Relaxed structures from a DFT study of Zn at the coincidence interface of Cu(111) with β-Si3N4(0001)

They can include metastable forms and reference structures, such as a clean host or a free molecule. Learned potentials proposed many of the starting structures, and made any amorphous part.

A periodic cell (Cu59N32Si24Zn), relaxed in r2SCAN with the first 23 atoms held:
116
Lattice="7.5849 0 0 -3.7924 6.5687 0 0 0 25.8632" pbc="T T T"
N 2.398 0.211 22.353
N 6.218 1.977 22.353
Si 0.215 2.674 22.405
N 0.006 4.386 22.438
N 2.779 4.402 22.353
Si -1.581 5.061 22.405
Si 1.384 5.423 22.405
Si 2.376 1.151 23.797
Si 5.415 1.488 23.797
N 1.024 2.183 23.835
N 3.799 2.197 23.798
Si 3.604 3.951 23.797
N -2.411 4.607 23.835
N 1.406 6.37 23.835
Cu 0.073 2.855 25.473
Cu -1.353 5.094 25.473
Cu 1.299 5.21 25.473
Cu 3.699 0.677 25.832
Cu 5.165 2.87 25.832
Cu 2.532 3.043 25.832
Cu 1.276 0.68 25.851
Cu 6.373 0.77 25.851
Cu 3.747 5.14 25.851
Cu 0.015 4.388 1.666
Cu 1.275 2.211 1.947
Cu -2.499 4.385 1.944
Cu 1.268 6.566 1.948
Cu 0.013 0.009 2.006
Cu -1.206 2.218 1.965
Cu 3.808 2.199 1.981
Cu 2.505 4.415 1.967
Cu -1.254 6.532 1.967
Cu 0.022 1.48 4.027
Cu 2.541 1.466 4.012
Cu 5.085 1.472 4.011
Cu -1.229 3.678 3.975
Cu 1.261 3.671 3.976
Cu 3.808 3.67 4.008
Cu -2.507 5.845 4.024
Cu 0.021 5.829 3.979
Cu 2.536 5.854 4.027
Cu 1.282 0.743 6.076
Cu 3.817 0.736 6.056
Cu 6.346 0.745 6.081
Cu 0.02 2.941 6.072
Cu 2.541 2.94 6.055
Cu 5.087 2.944 6.054
Cu -1.239 5.124 6.069
Cu 1.283 5.121 6.071
Cu 3.815 5.129 6.072
Cu 2.546 0.027 8.139
Cu 5.091 0.022 8.127
Cu -1.247 2.199 8.142
Cu 1.286 2.197 8.119
Cu 3.82 2.209 8.096
Cu -2.509 4.41 8.122
Cu 0.021 4.402 8.118
Cu 2.568 4.402 8.134
Cu 0.024 0.017 8.157
Cu -1.23 3.688 10.141
Cu 1.278 3.669 10.121
Cu 0.003 1.497 10.227
Cu 2.572 1.5 10.185
Cu 5.059 1.474 10.209
Cu 3.847 3.665 10.194
Cu 0.038 5.845 10.151
Cu 2.542 5.834 10.241
Cu -2.47 5.88 10.241
Cu 3.805 0.61 12.234
Cu 6.256 0.615 12.242
Cu 1.213 0.935 12.246
Zn 2.518 3.014 12.216
Cu 5.198 3.002 12.22
Cu 3.995 5.165 12.241
N 0.012 4.375 13.499
N 2.434 0.153 13.648
Si 0.251 2.638 13.631
Si -1.621 5.005 13.615
Si 1.351 5.503 13.616
N 6.218 2.037 13.656
N 2.721 4.431 13.652
N 3.776 2.205 14.976
Si 2.408 1.141 15.075
Si 5.375 1.534 15.078
N 1.018 2.171 15.128
Si 3.572 3.927 15.076
N -2.42 4.6 15.12
N 1.388 6.384 15.126
N 0 4.385 16.523
N 2.394 0.223 16.552
N 6.191 1.975 16.552
Si 0.193 2.669 16.562
N 2.785 4.402 16.552
Si -1.584 5.071 16.558
Si 1.384 5.418 16.56
Si 2.405 1.167 18.003
Si 5.375 1.512 18.006
N 1 2.179 18.015
N 3.79 2.199 17.986
Si 3.594 3.914 18.003
N -2.411 4.621 18.014
N 1.407 6.359 18.016
N 2.388 0.224 19.458
N 6.204 1.966 19.459
Si 0.2 2.672 19.473
N 0.002 4.386 19.471
N 2.79 4.402 19.459
Si -1.582 5.071 19.471
Si 1.386 5.417 19.473
Si 2.406 1.169 20.91
Si 5.38 1.507 20.911
N 1.007 2.185 20.924
N 3.796 2.197 20.93
Si 3.602 3.914 20.909
N -2.404 4.617 20.925
N 1.408 6.356 20.925

A periodic cell (Cu59N32Si24Zn), relaxed in r2SCAN with the first 23 atoms held:
116
Lattice="7.5849 0 0 -3.7924 6.5687 0 0 0 25.8632" pbc="T T T"
N 2.398 0.211 22.353
N 6.218 1.977 22.353
Si 0.215 2.674 22.405
N 0.006 4.386 22.438
N 2.779 4.402 22.353
Si -1.581 5.061 22.405
Si 1.384 5.423 22.405
Si 2.376 1.151 23.797
Si 5.415 1.488 23.797
N 1.024 2.183 23.835
N 3.799 2.197 23.798
Si 3.604 3.951 23.797
N -2.411 4.607 23.835
N 1.406 6.37 23.835
Cu 0.073 2.855 25.473
Cu -1.353 5.094 25.473
Cu 1.299 5.21 25.473
Cu 3.699 0.677 25.832
Cu 5.165 2.87 25.832
Cu 2.532 3.043 25.832
Cu 1.276 0.68 25.851
Cu 6.373 0.77 25.851
Cu 3.747 5.14 25.851
Cu 0.003 4.388 1.669
Cu 1.263 2.212 1.946
Cu -2.511 4.384 1.949
Cu 1.257 6.566 1.95
Cu 0.003 0.009 2.01
Cu -1.219 2.217 1.97
Cu 3.796 2.199 1.984
Cu 2.494 4.416 1.967
Cu -1.264 6.532 1.969
Cu 0.001 1.481 4.031
Cu 2.518 1.467 4.015
Cu 5.061 1.472 4.016
Cu -1.251 3.676 3.985
Cu 1.239 3.671 3.979
Cu 3.784 3.671 4.014
Cu -2.527 5.844 4.027
Cu -0.001 5.829 3.986
Cu 2.514 5.854 4.031
Cu 1.251 0.743 6.079
Cu 3.785 0.738 6.063
Cu 6.315 0.746 6.083
Cu -0.01 2.942 6.082
Cu 2.511 2.94 6.064
Cu 5.054 2.941 6.063
Cu -1.271 5.125 6.08
Cu 1.251 5.12 6.082
Cu 3.784 5.131 6.077
Cu 2.504 0.029 8.148
Cu 5.051 0.023 8.131
Cu 1.25 2.198 8.129
Cu 3.78 2.207 8.113
Cu -0.02 4.402 8.139
Cu 2.529 4.4 8.148
Cu 5.033 4.404 8.128
Cu 7.571 0.018 8.158
Cu 6.3 2.195 8.15
Cu -0.033 1.488 10.238
Cu 2.525 1.497 10.215
Cu 5.018 1.475 10.219
Cu -1.292 3.685 10.162
Zn 1.225 3.675 10.226
Cu 3.799 3.652 10.218
Cu 2.504 5.846 10.239
Cu -2.527 5.862 10.233
Cu -0.017 5.86 10.162
Cu 3.784 0.644 12.248
Cu 6.237 0.611 12.247
Cu 1.184 0.874 12.246
Cu 5.152 2.979 12.247
Cu 3.947 5.121 12.248
Cu 2.474 2.964 12.271
N 0.007 4.388 13.485
N 2.429 0.156 13.648
Si 0.281 2.659 13.616
Si -1.63 5.01 13.609
Si 1.366 5.492 13.613
N 6.245 2.038 13.651
N 2.713 4.399 13.653
N 3.796 2.197 14.983
Si 2.418 1.145 15.073
Si 5.396 1.53 15.073
N 1.032 2.179 15.12
Si 3.577 3.916 15.075
N -2.418 4.6 15.117
N 1.403 6.38 15.119
N 2.398 0.224 16.55
N 0.006 4.386 16.518
N 6.204 1.971 16.55
Si 0.203 2.671 16.556
N 2.791 4.396 16.551
Si -1.579 5.072 16.554
Si 1.392 5.416 16.555
Si 2.411 1.167 18.001
Si 5.382 1.511 18.002
N 1.008 2.181 18.012
N 3.798 2.197 17.987
Si 3.6 3.913 18.002
N -2.405 4.62 18.012
N 1.414 6.358 18.012
N 2.391 0.224 19.457
N 6.209 1.964 19.457
Si 0.205 2.672 19.47
N 0.006 4.386 19.469
N 2.794 4.402 19.458
Si -1.579 5.07 19.47
Si 1.391 5.416 19.47
Si 2.408 1.169 20.909
Si 5.382 1.506 20.909
N 1.009 2.185 20.924
N 3.798 2.197 20.93
Si 3.604 3.914 20.909
N -2.402 4.617 20.924
N 1.41 6.356 20.924

A periodic cell (Cu59N32Si24Zn), relaxed in r2SCAN with the first 23 atoms held:
116
Lattice="7.5849 0 0 -3.7924 6.5687 0 0 0 25.8632" pbc="T T T"
N 2.398 0.211 22.353
N 6.218 1.977 22.353
Si 0.215 2.674 22.405
N 0.006 4.386 22.438
N 2.779 4.402 22.353
Si -1.581 5.061 22.405
Si 1.384 5.423 22.405
Si 2.376 1.151 23.797
Si 5.415 1.488 23.797
N 1.024 2.183 23.835
N 3.799 2.197 23.798
Si 3.604 3.951 23.797
N -2.411 4.607 23.835
N 1.406 6.37 23.835
Cu 0.073 2.855 25.473
Cu -1.353 5.094 25.473
Cu 1.299 5.21 25.473
Cu 3.699 0.677 25.832
Cu 5.165 2.87 25.832
Cu 2.532 3.043 25.832
Cu 1.276 0.68 25.851
Cu 6.373 0.77 25.851
Cu 3.747 5.14 25.851
Cu 0.003 4.384 1.668
Cu 1.263 2.208 1.947
Cu -2.511 4.38 1.949
Cu 1.257 6.562 1.948
Cu 0.003 0.005 2.008
Cu -1.22 2.213 1.971
Cu 3.796 2.195 1.982
Cu 2.494 4.412 1.968
Cu -1.266 6.527 1.968
Cu -0.001 1.473 4.029
Cu 2.518 1.458 4.013
Cu 5.059 1.462 4.015
Cu -1.253 3.669 3.986
Cu 1.238 3.664 3.978
Cu 3.784 3.662 4.015
Cu -2.53 5.835 4.029
Cu -0.002 5.821 3.982
Cu 2.514 5.846 4.029
Cu 1.249 0.734 6.074
Cu 3.782 0.725 6.06
Cu 6.313 0.734 6.082
Cu -0.013 2.931 6.08
Cu 2.508 2.928 6.06
Cu 5.053 2.93 6.064
Cu -1.271 5.114 6.08
Cu 1.248 5.11 6.079
Cu 3.782 5.117 6.081
Cu 2.498 0.017 8.145
Cu 5.042 0.011 8.128
Cu 1.246 2.185 8.127
Cu 3.775 2.194 8.109
Cu -0.021 4.383 8.14
Cu 2.523 4.379 8.145
Cu 5.035 4.389 8.133
Cu 7.572 0.008 8.151
Cu 6.3 2.183 8.153
Cu -0.027 1.489 10.241
Cu 2.513 1.49 10.207
Cu 5.008 1.468 10.216
Cu 1.219 3.637 10.164
Cu 3.792 3.631 10.216
Cu -1.284 3.667 10.168
Cu -2.522 5.847 10.241
Cu -0.034 5.838 10.159
Zn 2.483 5.811 10.264
Cu 3.778 0.652 12.243
Cu 1.185 0.879 12.247
Cu 2.436 2.987 12.244
Cu 5.146 2.973 12.249
Cu 6.234 0.616 12.258
Cu 3.953 5.112 12.261
N 0.007 4.397 13.486
N 2.428 0.164 13.649
Si 0.284 2.669 13.614
Si -1.629 5.017 13.612
Si 1.366 5.497 13.62
N 6.249 2.046 13.655
N 2.71 4.399 13.655
N 3.799 2.2 14.987
Si 2.42 1.151 15.073
Si 5.398 1.536 15.076
N 1.033 2.187 15.12
Si 3.578 3.918 15.075
N -2.418 4.605 15.119
N 1.405 6.386 15.123
N 2.398 0.229 16.549
N 0.006 4.391 16.52
N 6.207 1.976 16.553
Si 0.205 2.676 16.557
N 2.791 4.399 16.552
Si -1.579 5.077 16.556
Si 1.393 5.42 16.558
Si 2.412 1.17 18.002
Si 5.384 1.514 18.003
N 1.01 2.185 18.013
N 3.799 2.2 17.988
Si 3.601 3.915 18.003
N -2.405 4.623 18.012
N 1.415 6.361 18.014
N 2.391 0.226 19.457
N 6.21 1.966 19.459
Si 0.206 2.674 19.471
N 0.006 4.388 19.47
N 2.794 4.404 19.458
Si -1.578 5.072 19.47
Si 1.391 5.418 19.471
Si 2.409 1.17 20.909
Si 5.383 1.507 20.909
N 1.01 2.186 20.924
N 3.799 2.197 20.93
Si 3.604 3.915 20.909
N -2.402 4.618 20.924
N 1.41 6.357 20.925

A periodic cell (Cu59N32Si24Zn), relaxed in r2SCAN with the first 23 atoms held:
116
Lattice="7.5849 0 0 -3.7924 6.5687 0 0 0 25.8632" pbc="T T T"
N 2.398 0.211 22.353
N 6.218 1.977 22.353
Si 0.215 2.674 22.405
N 0.006 4.386 22.438
N 2.779 4.402 22.353
Si -1.581 5.061 22.405
Si 1.384 5.423 22.405
Si 2.376 1.151 23.797
Si 5.415 1.488 23.797
N 1.024 2.183 23.835
N 3.799 2.197 23.798
Si 3.604 3.951 23.797
N -2.411 4.607 23.835
N 1.406 6.37 23.835
Cu 0.073 2.855 25.473
Cu -1.353 5.094 25.473
Cu 1.299 5.21 25.473
Cu 3.699 0.677 25.832
Cu 5.165 2.87 25.832
Cu 2.532 3.043 25.832
Cu 1.276 0.68 25.851
Cu 6.373 0.77 25.851
Cu 3.747 5.14 25.851
Cu 0.007 4.386 1.667
Cu 1.267 2.21 1.947
Cu -2.507 4.382 1.947
Cu 1.261 6.564 1.95
Cu 0.007 0.007 2.008
Cu -1.215 2.214 1.969
Cu 3.8 2.197 1.982
Cu 2.498 4.414 1.968
Cu -1.262 6.529 1.969
Cu 0.008 1.476 4.03
Cu 2.525 1.462 4.014
Cu 5.068 1.467 4.016
Cu -1.244 3.674 3.979
Cu 1.245 3.668 3.978
Cu 3.792 3.667 4.012
Cu -2.522 5.84 4.029
Cu 0.006 5.825 3.983
Cu 2.522 5.85 4.031
Cu 1.26 0.739 6.08
Cu 3.795 0.729 6.06
Cu 6.324 0.74 6.085
Cu -0.003 2.937 6.077
Cu 2.52 2.935 6.058
Cu 5.065 2.938 6.057
Cu -1.26 5.117 6.077
Cu 1.26 5.115 6.081
Cu 3.792 5.123 6.083
Cu 2.517 0.013 8.141
Cu 5.063 0.013 8.135
Cu 1.255 2.199 8.121
Cu 3.796 2.203 8.098
Cu -2.536 4.395 8.13
Cu -0.005 4.392 8.139
Cu -0.003 0.011 8.163
Cu 6.313 2.19 8.15
Cu 2.538 4.393 8.153
Cu -0.027 1.491 10.244
Zn 2.528 1.491 10.216
Cu 5.036 1.465 10.218
Cu -1.265 3.672 10.162
Cu 1.241 3.671 10.166
Cu 3.811 3.652 10.215
Cu -2.514 5.841 10.241
Cu 0.008 5.834 10.17
Cu 2.513 5.83 10.246
Cu 6.243 0.61 12.249
Cu 5.151 2.981 12.246
Cu 3.946 5.12 12.249
Cu 3.795 0.638 12.263
Cu 1.183 0.872 12.256
Cu 2.437 2.994 12.254
N 0.003 4.392 13.491
Si 0.28 2.664 13.615
Si -1.633 5.012 13.613
Si 1.361 5.496 13.616
N 2.428 0.16 13.653
N 6.244 2.042 13.651
N 2.711 4.406 13.654
N 3.795 2.2 14.984
Si 2.417 1.15 15.075
Si 5.395 1.534 15.075
N 1.03 2.183 15.121
Si 3.575 3.919 15.075
N -2.421 4.603 15.12
N 1.401 6.384 15.122
N 0.004 4.39 16.52
N 2.396 0.228 16.551
N 6.203 1.975 16.552
Si 0.202 2.674 16.557
N 2.788 4.398 16.552
Si -1.581 5.075 16.556
Si 1.39 5.419 16.557
Si 2.41 1.169 18.002
Si 5.382 1.513 18.003
N 1.007 2.183 18.013
N 3.797 2.199 17.988
Si 3.599 3.915 18.002
N -2.407 4.622 18.012
N 1.413 6.36 18.014
N 2.39 0.226 19.457
N 6.209 1.966 19.458
Si 0.205 2.673 19.471
N 0.005 4.388 19.47
N 2.793 4.403 19.458
Si -1.579 5.072 19.47
Si 1.39 5.418 19.471
Si 2.408 1.17 20.909
Si 5.382 1.507 20.909
N 1.009 2.186 20.924
N 3.798 2.197 20.93
Si 3.604 3.914 20.909
N -2.402 4.618 20.924
N 1.409 6.357 20.925

A periodic cell (Cu59N32Si24Zn), relaxed in r2SCAN with the first 23 atoms held:
116
Lattice="7.5849 0 0 -3.7924 6.5687 0 0 0 25.8632" pbc="T T T"
N 2.398 0.211 22.353
N 6.218 1.977 22.353
Si 0.215 2.674 22.405
N 0.006 4.386 22.438
N 2.779 4.402 22.353
Si -1.581 5.061 22.405
Si 1.384 5.423 22.405
Si 2.376 1.151 23.797
Si 5.415 1.488 23.797
N 1.024 2.183 23.835
N 3.799 2.197 23.798
Si 3.604 3.951 23.797
N -2.411 4.607 23.835
N 1.406 6.37 23.835
Cu 0.073 2.855 25.473
Cu -1.353 5.094 25.473
Cu 1.299 5.21 25.473
Cu 3.699 0.677 25.832
Cu 5.165 2.87 25.832
Cu 2.532 3.043 25.832
Cu 1.276 0.68 25.851
Cu 6.373 0.77 25.851
Cu 3.747 5.14 25.851
Cu 0.01 4.386 1.666
Cu 1.271 2.21 1.947
Cu -2.504 4.383 1.946
Cu 1.264 6.562 1.947
Cu 0.01 0.007 2.007
Cu -1.212 2.216 1.968
Cu 3.803 2.197 1.982
Cu 2.502 4.413 1.967
Cu -1.259 6.529 1.967
Cu 0.014 1.476 4.027
Cu 2.533 1.462 4.011
Cu 5.075 1.466 4.011
Cu -1.238 3.674 3.981
Cu 1.252 3.668 3.975
Cu 3.8 3.667 4.011
Cu -2.515 5.84 4.027
Cu 0.012 5.825 3.981
Cu 2.528 5.849 4.027
Cu 1.272 0.74 6.074
Cu 3.804 0.73 6.057
Cu 6.334 0.739 6.078
Cu 0.009 2.935 6.076
Cu 2.527 2.933 6.053
Cu 5.074 2.936 6.057
Cu -1.251 5.119 6.078
Cu 1.269 5.115 6.075
Cu 3.803 5.122 6.077
Cu 0.016 0.014 8.144
Cu 2.528 0.025 8.145
Cu 5.073 0.016 8.122
Cu -1.261 2.192 8.145
Cu 1.273 2.195 8.127
Cu 3.799 2.203 8.098
Cu -2.525 4.395 8.131
Cu 0.005 4.389 8.135
Cu 2.547 4.387 8.135
Cu 0.018 5.843 10.146
Cu 0.002 1.494 10.225
Cu 2.547 1.5 10.207
Cu 5.03 1.478 10.195
Cu 3.813 3.648 10.205
Cu -1.252 3.675 10.168
Cu 1.26 3.664 10.159
Cu 2.545 5.827 10.186
Cu -2.487 5.851 10.235
Cu 3.786 0.614 12.241
Zn 6.25 0.631 12.207
Cu 1.209 0.889 12.233
Cu 2.438 2.999 12.242
Cu 5.136 2.991 12.243
Cu 3.951 5.111 12.233
N -0.017 4.382 13.507
N 2.417 0.155 13.647
Si 0.286 2.664 13.618
N 2.698 4.417 13.65
Si -1.651 5.006 13.612
Si 1.322 5.481 13.642
N 6.246 2.039 13.656
N 3.789 2.202 14.978
Si 2.413 1.146 15.071
Si 5.389 1.538 15.079
N 1.029 2.183 15.124
Si 3.562 3.921 15.071
N -2.433 4.603 15.123
N 1.391 6.387 15.132
N 2.393 0.226 16.549
N -0.002 4.39 16.522
N 6.2 1.976 16.553
Si 0.2 2.675 16.559
N 2.78 4.397 16.553
Si -1.588 5.074 16.556
Si 1.384 5.42 16.565
Si 2.407 1.168 18.001
Si 5.378 1.514 18.005
N 1.004 2.182 18.014
N 3.793 2.199 17.986
Si 3.594 3.914 18.002
N -2.412 4.623 18.014
N 1.41 6.361 18.019
N 2.388 0.226 19.457
N 6.207 1.967 19.459
Si 0.203 2.673 19.472
N 0.003 4.388 19.471
N 2.791 4.402 19.459
Si -1.582 5.072 19.47
Si 1.388 5.417 19.474
Si 2.407 1.17 20.909
Si 5.381 1.507 20.91
N 1.008 2.186 20.924
N 3.797 2.197 20.93
Si 3.603 3.914 20.909
N -2.403 4.618 20.925
N 1.408 6.357 20.927

A periodic cell (Cu60N32Si24Zn), relaxed in r2SCAN with the first 23 atoms held:
117
Lattice="7.5849 0 0 -3.7924 6.5687 0 0 0 25.8632" pbc="T T T"
N 2.398 0.211 22.353
N 6.218 1.977 22.353
Si 0.215 2.674 22.405
N 0.006 4.386 22.438
N 2.779 4.402 22.353
Si -1.581 5.061 22.405
Si 1.384 5.423 22.405
Si 2.376 1.151 23.797
Si 5.415 1.488 23.797
N 1.024 2.183 23.835
N 3.799 2.197 23.798
Si 3.604 3.951 23.797
N -2.411 4.607 23.835
N 1.406 6.37 23.835
Cu 0.073 2.855 25.473
Cu -1.353 5.094 25.473
Cu 1.299 5.21 25.473
Cu 3.699 0.677 25.832
Cu 5.165 2.87 25.832
Cu 2.532 3.043 25.832
Cu 1.276 0.68 25.851
Cu 6.373 0.77 25.851
Cu 3.747 5.14 25.851
Cu 0.006 4.386 1.656
Cu -1.21 2.217 1.943
Cu 1.268 2.211 1.923
Cu -2.507 4.382 1.923
Cu 2.494 4.417 1.943
Cu -1.263 6.525 1.942
Cu 1.26 6.565 1.924
Cu 0.006 0.007 1.985
Cu 3.799 2.196 1.963
Cu -1.246 3.672 3.937
Cu 1.248 3.667 3.933
Cu 0.006 5.827 3.937
Cu 0.009 1.475 3.98
Cu 2.526 1.461 3.973
Cu 5.069 1.469 3.974
Cu 3.791 3.667 3.972
Cu -2.523 5.84 3.98
Cu 2.522 5.851 3.979
Cu 1.253 0.735 6.013
Cu 3.795 0.737 6.007
Cu 6.332 0.736 6.014
Cu 0 2.93 5.996
Cu 2.525 2.931 6.007
Cu 5.059 2.934 6.007
Cu -1.265 5.121 5.995
Cu 1.266 5.12 5.996
Cu 3.792 5.133 6.013
Cu 2.493 0.026 8.043
Cu 5.084 0.022 8.037
Cu 1.256 2.174 8.035
Cu 6.322 2.168 8.048
Cu -0.004 4.393 7.989
Cu 2.553 4.411 8.045
Cu 5.032 4.412 8.034
Cu -0.003 0.013 8.13
Cu 3.791 2.201 8.075
Cu -1.329 3.633 9.947
Cu 1.314 3.63 9.945
Cu -0.006 5.923 9.944
Cu -0.02 1.493 10.22
Cu 2.526 1.491 10.168
Cu 5.034 1.472 10.173
Cu 3.797 3.652 10.171
Cu 2.513 5.831 10.221
Cu -2.512 5.858 10.217
Zn -0.005 4.4 11.671
Cu 3.773 0.57 12.189
Cu 6.231 0.617 12.244
Cu 1.196 0.882 12.243
Cu 2.381 3.036 12.189
Cu 5.219 3.008 12.192
Cu 3.946 5.112 12.245
N 0.004 4.393 13.631
N 2.426 0.163 13.673
N 6.246 2.039 13.675
Si 0.298 2.604 13.686
N 2.714 4.403 13.675
Si -1.694 5.032 13.686
Si 1.409 5.541 13.686
N 3.797 2.2 15.016
Si 2.436 1.139 15.102
Si 5.397 1.554 15.103
Si 3.557 3.909 15.102
N 1.043 2.163 15.178
N -2.446 4.605 15.178
N 1.416 6.404 15.178
N 0.005 4.39 16.541
N 2.411 0.219 16.578
N 6.205 1.991 16.579
Si 0.207 2.675 16.596
N 2.774 4.39 16.579
Si -1.582 5.072 16.595
Si 1.389 5.422 16.595
Si 2.415 1.167 18.023
Si 5.382 1.518 18.023
N 1.012 2.179 18.04
N 3.797 2.199 18.006
Si 3.594 3.912 18.023
N -2.412 4.621 18.039
N 1.415 6.366 18.04
N 2.394 0.223 19.472
N 6.211 1.97 19.473
Si 0.206 2.674 19.489
N 0.005 4.388 19.481
N 2.789 4.402 19.473
Si -1.579 5.071 19.488
Si 1.389 5.418 19.489
Si 2.41 1.171 20.918
Si 5.381 1.508 20.918
N 1.013 2.186 20.933
N 3.798 2.197 20.936
Si 3.603 3.912 20.917
N -2.404 4.615 20.933
N 1.408 6.36 20.933

A slab (Cu59N32Si24Zn), relaxed in r2SCAN with the first 23 atoms held:
116
Lattice="7.5849 0 0 -3.7924 6.5687 0 0 0 37.65" pbc="T T F"
N 2.398 0.211 15.464
N 6.218 1.977 15.464
Si 0.215 2.674 15.516
N 0.006 4.386 15.549
N 2.779 4.402 15.464
Si -1.581 5.061 15.516
Si 1.384 5.423 15.516
Si 2.376 1.151 16.909
Si 5.415 1.488 16.909
N 1.024 2.183 16.947
N 3.798 2.197 16.91
Si 3.604 3.951 16.909
N -2.411 4.607 16.947
N 1.406 6.37 16.947
Cu 0.073 2.856 18.585
Cu -1.353 5.094 18.585
Cu 1.298 5.21 18.585
Cu 3.698 0.677 18.944
Cu 5.165 2.87 18.944
Cu 2.532 3.043 18.944
Cu 1.276 0.68 18.962
Cu 6.373 0.77 18.962
Cu 3.747 5.14 18.962
N 0.006 4.386 6.496
N 2.367 0.26 6.712
N 6.191 1.925 6.712
N 2.837 4.405 6.712
Si -0.025 2.71 6.966
Si 1.473 5.198 6.966
Si -1.43 5.251 6.966
Si 2.403 1.184 8.116
Si 5.373 1.495 8.116
Si 3.619 3.911 8.116
N 3.798 2.197 8.156
N 1.031 2.269 8.218
N -2.34 4.557 8.218
N 1.327 6.332 8.218
N 2.35 0.248 9.64
N 6.21 1.916 9.64
N 0.006 4.386 9.644
N 2.835 4.425 9.64
Si 0.184 2.659 9.695
Si -1.579 5.095 9.695
Si 1.413 5.404 9.695
Si 2.412 1.17 11.1
Si 5.38 1.509 11.1
N 1.013 2.193 11.131
N 3.798 2.197 11.111
Si 3.603 3.911 11.1
N -2.397 4.611 11.131
N 1.402 6.355 11.131
N 2.387 0.226 12.563
N 6.211 1.96 12.563
Si 0.203 2.672 12.588
N 0.006 4.386 12.589
N 2.797 4.404 12.563
Si -1.577 5.072 12.588
Si 1.392 5.414 12.588
Si 2.409 1.169 14.017
Si 5.383 1.508 14.017
N 1.01 2.185 14.037
N 3.798 2.197 14.043
Si 3.603 3.913 14.017
N -2.403 4.617 14.037
N 1.41 6.357 14.038
Cu 0.005 4.386 20.653
Cu -1.215 2.214 20.939
Cu 1.267 2.209 20.927
Cu -2.511 4.383 20.926
Cu 2.495 4.415 20.94
Cu -1.267 6.527 20.939
Cu 1.259 6.567 20.926
Cu 0.004 0.008 20.981
Cu 3.797 2.197 20.959
Cu 0.001 1.477 23.006
Cu 2.522 1.457 22.987
Cu 5.067 1.47 22.99
Cu -1.251 3.668 22.959
Cu 1.244 3.669 22.956
Cu 3.784 3.669 22.987
Cu -2.529 5.843 23.006
Cu -0.001 5.831 22.959
Cu 2.519 5.849 23.005
Cu 3.791 0.736 25.037
Cu 2.514 2.929 25.028
Cu 5.052 2.936 25.037
Cu -1.269 5.117 25.048
Cu 1.251 5.12 25.05
Cu 1.251 0.742 25.062
Cu 6.317 0.736 25.066
Cu -0.005 2.936 25.05
Cu 3.787 5.125 25.062
Cu 2.52 0.012 27.1
Cu 5.045 0.009 27.115
Cu 7.574 0.012 27.147
Cu -1.273 2.205 27.104
Cu 1.254 2.208 27.107
Cu 3.779 2.202 27.097
Cu -0.014 4.393 27.123
Cu 2.515 4.389 27.096
Cu 5.048 4.391 27.109
Cu 2.494 1.465 29.139
Cu 5.06 1.464 29.141
Cu 3.773 3.683 29.139
Cu -0.014 1.511 29.184
Cu -1.268 3.672 29.191
Cu 1.23 3.676 29.184
Cu -2.508 5.833 29.178
Cu -0.018 5.838 29.191
Cu 2.482 5.831 29.186
Cu 1.255 0.728 31.142
Cu 3.764 0.797 31.134
Cu 2.531 2.921 31.126
Cu 4.985 2.914 31.135
Cu 3.793 5.122 31.144
Zn 6.302 0.74 31.25
